Relaxed structures: amorphous Hf80Si20 oxynitride with 50% N

A learned potential made each cell by melting and quenching, and DFT then relaxed it at 0 K.

A cell of the glass, with its volume free (Hf32N32O32Si8), relaxed in r2SCAN+rVV10:
104
Lattice="10.8957 0 0 0 10.8957 0 0 0 10.8957" pbc="T T T"
N 7.634 2.326 0.102
Hf 7.811 9.138 0.114
O 2.696 5.033 0.196
O 10.204 5.415 0.181
N 8.704 10.884 0.635
Hf 2.479 7.041 0.807
Hf 0.973 3.865 0.929
Hf 8.751 3.953 0.909
O 8.411 7.198 0.888
Hf 4.631 9.504 1.003
O 5.506 5.891 1.294
Si 1.135 10.442 1.318
Hf 6.796 0.965 1.427
Hf 4.306 4.115 1.452
Hf 10.396 7.135 1.532
N 0.939 8.686 1.732
N 6.573 8.71 1.746
O 1.128 5.932 1.857
N 5.33 2.459 2.022
N 2.833 10.582 1.958
N 2.426 2.941 2.174
N 10.409 3.586 2.396
Hf 7.205 6.586 2.362
N 0.229 0.386 2.488
N 3.555 7.694 2.467
O 5.271 10.763 2.587
N 7.692 4.459 2.721
Hf 3.709 1.407 3.004
N 9.456 6.646 3.245
Hf 2.238 9.05 3.287
O 4.775 4.703 3.449
N 7.543 1.002 3.538
Hf 6.882 9.737 3.52
Hf 0.64 2.335 3.598
Hf 6.353 3.191 3.771
Si 10.411 10.526 3.813
Hf 9.521 4.678 3.938
O 9.104 9.504 3.915
Hf 3.841 6.367 4.072
N 7.147 7.605 4.134
O 4.964 1.751 4.581
O 0.745 9.72 4.657
O 2.289 1.729 4.755
N 10.208 0.975 4.867
Si 8.544 1.331 4.9
O 8.267 2.973 5.029
O 2.675 7.947 4.964
O 5.544 9.427 5.007
N 0.228 3.806 5.12
Hf 9.077 7.575 5.163
O 0.238 6.841 5.434
Si 6.222 8.021 5.477
N 2.729 5.466 5.594
O 5.112 6.818 5.618
O 5.931 3.843 5.744
N 8.77 5.609 5.737
Si 1.814 6.941 5.955
Hf 1.846 3.378 6.278
O 8.041 0.725 6.384
Hf 0.774 10.847 6.501
Hf 4.915 1.959 6.56
N 7.418 8.126 6.635
Hf 7.807 4.206 6.685
Hf 4.619 5.239 6.9
Hf 10.57 5.451 7.055
N 3.75 3.418 7.312
O 3.988 0.443 7.355
N 10.061 9.987 7.4
N 1.713 7.432 7.522
N 1.094 1.631 7.574
Si 8.721 0.042 7.732
N 1.182 4.365 8.021
O 6.416 4.941 8.021
N 9.832 7.034 8.032
O 1.802 9.911 8.008
O 6.269 1.848 8.098
N 9.257 4.061 8.076
Si 6.837 8.572 8.122
O 5.224 8.983 8.122
O 7.471 10.123 8.509
N 4.034 6.095 8.632
Hf 3.283 8.128 8.741
Hf 0.187 8.494 8.656
Hf 10.819 2.879 8.803
O 9.154 1.16 8.914
Hf 5.251 0.122 9.001
Hf 2.281 0.69 9.243
Hf 3.148 3.918 9.266
Hf 6.634 3.378 9.539
N 7.108 7.65 9.502
O 3.974 1.696 9.62
Hf 8.884 6.43 9.733
O 3.604 10.039 9.903
O 1.701 2.731 10.083
Hf 5.633 6.151 10.125
O 1.717 7.895 10.065
N 4.959 4.053 10.337
O 9.888 8.276 10.369
N 7.533 5.005 10.463
Si 9.071 1.363 10.636
O 4.277 7.719 10.708
O 1.022 10.849 10.653
N 10.204 2.63 10.822
N 6.043 10.575 10.85

A cell of the glass, with its volume free (Hf32N32O32Si8), relaxed in r2SCAN+rVV10:
104
Lattice="10.9008 0 0 0 10.9008 0 0 0 10.9008" pbc="T T T"
Hf 9.785 9.436 0.147
O 7.699 10.005 0.112
O 0.034 7.763 0.168
N 0.243 0.16 0.349
O 2.749 7.684 0.451
Si 10.162 1.523 0.697
Hf 7.799 3.062 0.8
O 5.675 8.699 0.927
N 0.445 2.699 1.046
N 8.054 7.31 1.105
N 3.741 2.228 1.174
N 2.045 4.941 1.216
Hf 1.933 1.099 1.427
N 10.306 5.401 1.453
Hf 1.079 6.841 1.604
Hf 4.394 7.346 1.693
O 9.052 1.77 1.927
O 7.623 4.69 2.117
Hf 7.389 9.132 2.097
O 3.28 10.636 2.094
N 9.315 9.794 2.188
Hf 3.477 3.982 2.325
O 6.61 2.446 2.495
Hf 4.865 1.225 2.795
Hf 0.451 3.911 2.822
Hf 8.938 6.239 2.774
N 4.651 5.653 2.989
O 6.593 10.876 2.977
N 2.58 7.487 3.09
O 2.018 2.35 3.172
O 10.608 7.462 3.156
O 4.919 8.645 3.454
Hf 6.318 4.294 3.679
Hf 8.169 1.373 3.781
Hf 2.91 9.517 3.758
O 0.96 10.381 3.754
N 4.629 2.96 3.857
N 2.234 4.736 3.974
Si 3.213 6.165 3.991
Hf 10.014 9.251 3.995
O 9.954 4.951 4.109
N 7.757 8.563 4.172
N 10.385 2.564 4.303
O 7.584 5.935 4.434
N 4.24 0.128 4.542
Hf 5.928 9.852 4.759
N 9.278 0.109 4.937
N 7.807 3.165 4.888
Si 9.434 3.744 5.129
Hf 0.283 0.954 5.189
Hf 3.007 3.064 5.168
Si 7.62 7.325 5.32
O 6.792 0.741 5.413
O 3.731 6.571 5.487
O 5.521 4.599 5.693
O 2.656 9.354 5.836
O 2.136 1.379 5.857
O 6.22 7.114 6.212
Si 4.999 6.008 6.344
N 10.826 9.414 6.291
Hf 6.472 2.522 6.429
O 4.475 2.185 6.546
N 8.794 7.418 6.543
Hf 3.693 0.325 6.637
O 5.155 9.62 6.658
N 2.33 4.135 6.83
N 9.671 4.185 6.78
Si 1.476 9.258 6.939
Hf 9.058 10.885 7.02
N 10.474 1.373 7.252
Hf 8.268 5.718 7.576
Hf 0.593 4.703 7.731
N 7.72 1.438 7.839
O 7.069 3.963 7.786
O 1.985 10.56 7.912
N 4.544 5.734 7.961
O 1.395 7.967 7.959
Hf 10.173 8.154 7.989
Si 3.272 4.597 8.149
Si 5.419 9.689 8.258
Hf 8.978 2.931 8.582
O 10.092 6.098 8.602
O 7.01 9.581 8.582
N 4.886 0.308 8.725
N 10 10.103 8.848
Hf 0.53 0.691 8.986
O 0.243 3.276 9.103
N 7.135 6.388 9.065
O 4.797 8.436 9.07
N 2.048 5.399 9.17
N 3.923 3.568 9.332
Hf 5.955 4.793 9.571
Hf 3.457 6.974 9.626
Hf 7.244 0.605 9.665
O 8.89 8.045 9.679
O 2.192 1.518 10.137
Hf 4.318 1.79 10.069
N 8.295 4.333 10.11
Hf 6.803 8.018 10.193
N 9.046 1.681 10.3
N 6.289 2.266 10.525
Hf 1.822 3.698 10.503
Hf 9.244 6.172 10.652
N 4.954 6.176 10.805

A cell of the glass, with its volume free (Hf32N32O32Si8), relaxed in r2SCAN+rVV10:
104
Lattice="10.864 0 0 0 10.864 0 0 0 10.864" pbc="T T T"
N 4.411 5.732 0.004
O 7.463 5.78 0.059
Si 1.762 10.731 0.072
N 5.26 0.407 0.169
N 5.456 3.163 0.262
O 10.09 6.34 0.292
O 9.222 8.737 0.316
Hf 9.093 4.549 0.446
Hf 6.939 1.675 0.463
N 2.847 2.777 0.515
N 0.734 1.172 0.556
O 4.006 8.903 0.682
O 9.015 1.669 0.949
N 0.464 4.13 1.062
N 6.462 8.315 1.051
Hf 1.068 6.133 1.444
Hf 4.059 4.04 1.508
O 2.538 10.622 1.524
Hf 4.516 7.17 1.559
Si 9.741 8.748 1.964
Hf 5.085 10.277 1.957
O 9.863 10.387 2.095
Hf 1.909 1.797 2.189
N 0.406 8.008 2.313
N 8.944 3.859 2.365
N 2.997 5.914 2.414
N 6.904 1.364 2.523
Si 10.627 3.909 2.607
Si 7.035 8.029 2.622
Hf 8.98 1.625 3.031
O 4.35 1.047 3.053
N 8.712 7.96 3.093
Hf 1.809 9.384 3.086
N 5.884 6.794 3.152
O 2.747 3.334 3.337
O 5.402 3.581 3.275
O 3.731 8.801 3.283
N 0.221 2.465 3.444
Si 5.667 1.941 3.523
N 6.497 9.433 3.5
N 0.296 5.262 3.557
O 1.86 0.401 3.76
Hf 2.379 5.222 4.322
Hf 10.42 7.122 4.425
O 8.993 0.218 4.578
Hf 5.781 5.256 4.581
Hf 5.237 8.384 4.801
O 0.737 9.05 4.762
O 8.799 2.62 4.893
O 5.874 1.635 5.139
Hf 1.911 1.843 5.12
Hf 8.019 9.477 5.103
Hf 10.316 3.852 5.363
O 1.443 6.776 5.4
N 4.054 5.274 5.65
O 9.367 5.565 5.554
O 1.552 3.876 5.775
O 6.902 4.345 5.931
N 6.32 6.962 5.871
N 9.218 7.946 5.964
O 3.655 2.12 6.143
N 6.264 9.918 6.121
N 0.401 1.457 6.306
Hf 4.485 0.096 6.358
Hf 9.299 1.261 6.391
N 3.885 8.54 6.383
Hf 1.806 8.598 6.395
O 2.414 10.672 6.443
Hf 6.15 2.765 6.843
Hf 7.969 6.307 6.931
O 9.758 3.336 7.212
N 8.87 10.206 7.177
Hf 3.118 3.934 7.316
Hf 4.637 6.833 7.344
Si 9.662 8.704 7.434
N 7.766 1.951 7.796
N 0.463 8.805 7.942
Hf 1.345 0.732 8.017
Hf 7.098 10.697 8.148
N 5.072 0.605 8.171
O 7.871 4.711 8.284
N 3.072 5.699 8.257
N 4.962 3.5 8.358
Si 8.719 3.314 8.548
N 2.191 2.566 8.628
O 6.254 6.528 8.616
N 8.99 7.602 8.619
O 10.589 1.014 9.116
O 3.924 7.859 9.132
O 6.371 9.093 9.146
N 2.749 0.041 9.594
O 10.018 3.695 9.603
Hf 4.504 9.744 9.749
Hf 4.103 2.015 9.798
Hf 6.129 4.648 9.761
Si 3.211 6.465 9.762
Hf 10.85 7.807 9.878
O 7.903 0.24 10.03
O 7.767 3.243 10.112
Hf 7.454 7.673 10.157
Hf 0.909 2.857 10.279
N 1.739 6.832 10.492
O 0.629 9.581 10.692
Hf 9.75 0.114 10.844

A cell of the glass, with its volume free (Hf32N32O32Si8), relaxed in r2SCAN+rVV10:
104
Lattice="10.966 0 0 0 10.966 0 0 0 10.966" pbc="T T T"
O 3.756 0.62 0.046
Hf 9.754 2.504 0.12
Hf 4.068 9.499 0.079
O 8.821 7.947 0.404
N 3.139 7.562 0.497
N 0.509 10.455 0.547
Hf 9.962 5.974 0.621
Hf 6.915 0.412 0.712
O 0.325 4.514 0.682
Si 4.201 6.261 0.721
N 5.985 9.476 0.669
O 8.775 4.161 0.794
Hf 1.272 8.521 0.789
Hf 2.084 0.705 1.205
O 3.373 4.9 1.294
O 2.057 2.798 1.51
Hf 6.965 4.633 1.63
Hf 7.144 8.1 1.554
Hf 9.773 10.819 1.572
N 5.599 6.396 1.718
O 2.774 9.85 1.681
O 7.052 2.202 1.758
N 10.024 1.79 2.136
O 0.099 7.327 2.083
O 8.337 6.126 2.157
O 8.049 9.95 2.215
Si 3.05 3.75 2.413
O 4.186 2.769 2.941
O 1.947 0.889 3.239
O 10.478 9.713 3.249
Hf 0.454 2.722 3.348
Hf 8.204 2.451 3.463
Si 10.776 8.058 3.523
O 6.785 8.224 3.543
O 2.018 4.141 3.631
N 7.073 4.231 3.649
N 9.832 3.797 4.05
Hf 5.436 6.834 4.146
O 1.299 8.367 4.157
O 7.997 0.603 4.315
Hf 8.667 5.569 4.285
Hf 3.846 1.315 4.431
N 9.443 7.567 4.374
Hf 8.318 9.457 4.401
O 5.295 10.849 4.353
O 3.502 6.085 4.492
Hf 0.854 10.64 4.742
N 0.224 1.627 5.042
O 5.492 2.325 5.187
N 4.471 8.348 5.167
N 6.876 6.152 5.444
O 2.98 2.646 5.65
Hf 2.582 7.656 5.579
Si 5.361 9.688 5.551
N 2.568 0.054 5.734
Hf 2.709 4.624 5.726
O 7.978 2.643 5.81
Hf 6.722 0.937 5.942
N 7.021 9.536 5.997
N 9.888 10.112 5.965
Hf 9.948 3.076 6.112
Hf 6.278 4.078 6.094
O 1.449 6.136 6.293
N 9.38 5.062 6.427
O 1.244 9.075 6.626
Hf 1.61 1.718 6.816
O 0.908 3.747 6.807
N 4.416 4.73 6.809
Si 10.63 8.959 7.03
N 5.041 10.708 6.965
Hf 7.972 6.653 7.139
Si 9.569 0.149 7.425
N 10.101 7.439 7.439
O 3.137 7.733 7.607
N 7.937 0.575 7.735
N 10.63 1.432 7.654
Hf 10.924 5.59 7.696
Hf 3.16 9.859 7.69
N 5.944 2.561 7.915
N 6.998 5.022 7.951
Hf 6.553 9.842 8.293
N 2.483 0.742 8.41
N 10.21 9.861 8.507
N 7.567 8.124 8.585
Si 7.224 1.794 8.755
Hf 5.006 4.515 8.78
Hf 4.354 1.443 9.125
O 1.574 5.233 9.08
O 4.698 9.501 9.11
O 8.343 2.958 9.324
Si 7.875 4.637 9.363
Hf 2.396 7.162 9.425
Hf 9.444 8.057 9.446
Hf 0.741 0.09 9.451
N 9.265 5.65 9.483
N 3.704 3.208 9.714
N 2.118 9.309 9.659
N 6.312 0.75 9.768
O 4.267 5.998 10.016
N 0.362 7.314 10.34
N 0.704 2.023 10.38
O 6.594 4.587 10.441
Hf 1.83 3.718 10.487
N 8.817 0.645 10.939

A cell of the glass, with its volume free (Hf32N32O32Si8), relaxed in r2SCAN+rVV10:
104
Lattice="10.9409 0 0 0 10.9409 0 0 0 10.9409" pbc="T T T"
O 9.307 6.738 0.002
O 4.444 3.102 0.1
O 6.991 4.877 0.21
Hf 3.234 8.976 0.174
O 10.122 0.457 0.468
N 9.644 3.384 0.629
Hf 5.483 1.334 0.746
N 1.553 8.01 0.765
N 5.252 10.152 0.786
O 6.781 7.306 0.979
O 2.361 10.601 0.995
O 4.235 7.436 1.093
Hf 0.416 9.781 1.06
Hf 8.658 1.629 1.323
N 1.623 4.955 1.359
Si 6.618 4.26 1.682
N 6.872 2.632 1.934
O 5.019 4.759 1.942
Hf 3.171 3.544 1.991
Hf 8.507 7.129 2.115
Hf 5.568 8.629 2.112
O 4.119 1.676 2.234
Hf 10.937 3.839 2.168
N 10.102 8.49 2.152
Hf 0.901 6.908 2.335
O 10.017 5.767 2.518
N 1.523 2.486 2.78
O 7.212 5.177 2.954
N 7.402 8.719 3.017
Hf 2.811 0.405 3.088
O 0.935 10.427 3.058
O 4.096 9.642 3.202
N 8.71 0.879 3.266
Hf 9.047 9.853 3.493
O 9.562 3.43 3.664
O 3.417 4.259 3.924
N 1.787 7.824 3.939
Hf 5.268 5.088 4.031
O 5.192 7.142 4.007
O 0.755 4.912 4.071
Hf 7.789 2.597 4.236
Si 1.092 9.321 4.335
O 5.811 3.139 4.522
O 8.878 7.073 4.54
Hf 1.494 3.215 4.817
Hf 9.742 5.229 4.778
N 3.092 1.678 4.932
Hf 3.7 8.43 4.901
Hf 6.995 8.167 5.02
N 10.521 9.542 5.011
N 2.408 10.094 5.15
N 8.148 9.793 5.487
N 8.102 4.314 5.732
O 0.736 1.272 5.827
N 5.428 9.191 5.853
Si 2.277 0.601 5.963
Hf 4.416 2.851 6.022
Hf 9.74 0.313 6.108
N 8.069 1.563 6.067
O 5.052 4.955 6.155
O 10.782 3.56 6.286
O 10.523 6.193 6.471
Hf 9.731 8.247 6.476
O 5.215 1.252 6.631
O 2.49 3.754 6.642
Hf 6.616 10.877 6.616
N 3.579 7.34 6.908
N 7.31 7.295 6.906
N 0.906 8.556 7.14
Hf 8.967 3.074 7.221
Hf 6.92 5.315 7.224
N 2.398 0.634 7.68
Hf 5.411 7.976 7.704
N 9.712 9.962 7.658
Hf 0.969 2.699 7.938
Hf 3.689 5.316 7.922
Si 2.253 7.886 7.864
Si 0.045 6.022 8.036
O 4.488 3.337 8.245
O 5.103 10.055 8.184
N 10.248 1.495 8.275
O 7.382 0.043 8.436
Hf 0.739 10.092 8.372
N 1.677 6.36 8.485
N 7.938 4.158 8.575
N 5.513 6.022 8.576
O 9.835 7.169 8.552
Si 3.649 10.778 8.61
N 10.784 4.584 8.944
N 2.74 9.249 9.027
Hf 9.146 0.081 9.546
Si 3.822 2.6 9.585
N 2.184 3.147 9.565
N 4.24 0.941 9.762
O 5.305 8.206 9.805
Si 9.528 8.049 9.934
O 8.144 8.936 9.903
N 10.659 9.32 10.032
Hf 6.372 9.994 9.971
O 3.548 5.545 10.054
Hf 8.978 4.709 10.22
Hf 1.628 5.001 10.245
Hf 5.389 6.317 10.681
N 7.432 0.693 10.889

A cell of the glass, with its volume free (Hf32N32O32Si8), relaxed in r2SCAN+rVV10:
104
Lattice="10.836 0 0 0 10.836 0 0 0 10.836" pbc="T T T"
O 2.915 3.349 0.273
O 6.436 6.712 0.393
N 8.526 10.199 0.353
Hf 4.345 10.424 0.396
O 6.46 1.289 0.535
N 8.988 2.137 0.537
N 3.906 5.869 0.61
Hf 2.93 7.722 0.803
O 9.625 4.652 0.871
Hf 10.694 6.537 1.04
Hf 10.833 9.695 0.968
O 2.151 9.99 0.985
Si 8.025 0.844 1.105
Hf 7.649 8.159 1.306
O 1.109 1.961 1.486
Si 8.958 3.402 1.686
Hf 5.857 5.173 1.718
O 4.209 1.1 1.809
N 9.614 8.071 1.876
N 4.112 8.844 1.952
O 7.342 3.613 2.183
O 1.412 7.906 2.244
Hf 2.892 2.71 2.296
Hf 5.908 1.885 2.531
N 6.804 9.237 2.724
N 7.906 1.013 2.753
O 7.386 6.396 2.756
N 4.746 3.572 2.862
O 0.218 5.91 2.883
N 0.215 10.364 2.861
Hf 2.387 9.756 3.101
N 9.739 3.206 3.201
O 4.826 6.165 3.288
Hf 0.27 1.456 3.362
O 2.433 0.97 3.516
Hf 5.292 8.108 3.571
Hf 10.676 7.921 3.76
N 1.74 3.425 3.873
Hf 7.723 10.324 4.232
Hf 0.066 4.602 4.338
Si 7.678 6.287 4.431
O 6.233 1.219 4.487
Hf 8.189 2.558 4.534
O 3.961 9.154 4.561
Hf 4.932 4.712 4.72
O 9.332 9.188 4.671
O 9.304 0.887 4.837
N 9.364 6.414 4.805
N 1.317 9.085 4.906
N 7.052 4.706 5.003
N 6.705 7.55 5.129
Hf 2.655 2.169 5.34
O 0.791 1.243 5.475
O 4.605 2.852 5.727
O 0.766 6.159 5.692
O 3.552 0.482 5.98
N 9.695 3.722 5.985
Hf 10.632 10.217 5.956
N 3.793 5.4 6.211
Hf 2.882 9.365 6.278
N 7.264 10.321 6.449
Si 10.046 6.522 6.454
Hf 5.432 0.913 6.613
N 7.396 2.243 6.656
O 10.145 8.2 6.887
Hf 0.143 2.516 7.045
N 2.085 3.203 7.007
Hf 7.82 4.298 6.976
Hf 7.232 8.133 7.005
Si 8.116 0.784 7.246
O 8.405 6.385 7.23
Hf 2.175 5.982 7.273
O 1.373 10.23 7.42
N 9.814 0.76 7.47
Hf 4.079 3.695 7.602
O 2.457 7.889 7.606
O 4.673 9.763 7.578
N 10.771 5.882 8.049
O 6.066 4.511 8.174
N 5.046 2.002 8.332
N 5.814 7.453 8.307
O 8.364 8.909 8.835
N 7.665 0.763 8.947
O 8.457 3.687 8.928
Si 5.02 8.828 8.917
N 3.326 5.126 8.969
Hf 10.124 7.721 8.952
N 0.256 2.778 9.198
Hf 1.952 9.706 9.304
Hf 6.563 2.632 9.464
Hf 9.699 1.263 9.583
Hf 10.126 4.589 9.609
Hf 5.337 5.908 9.618
Si 7.572 10.07 9.727
N 3.133 0.485 9.818
N 3.668 8.586 9.939
N 0.374 0.099 10.118
N 6.008 9.622 10.104
O 9.309 6.515 10.261
Hf 1.7 1.748 10.389
N 0.709 8.13 10.385
Si 2.8 4.905 10.574
O 5.943 4.133 10.728
O 1.203 5.302 10.748
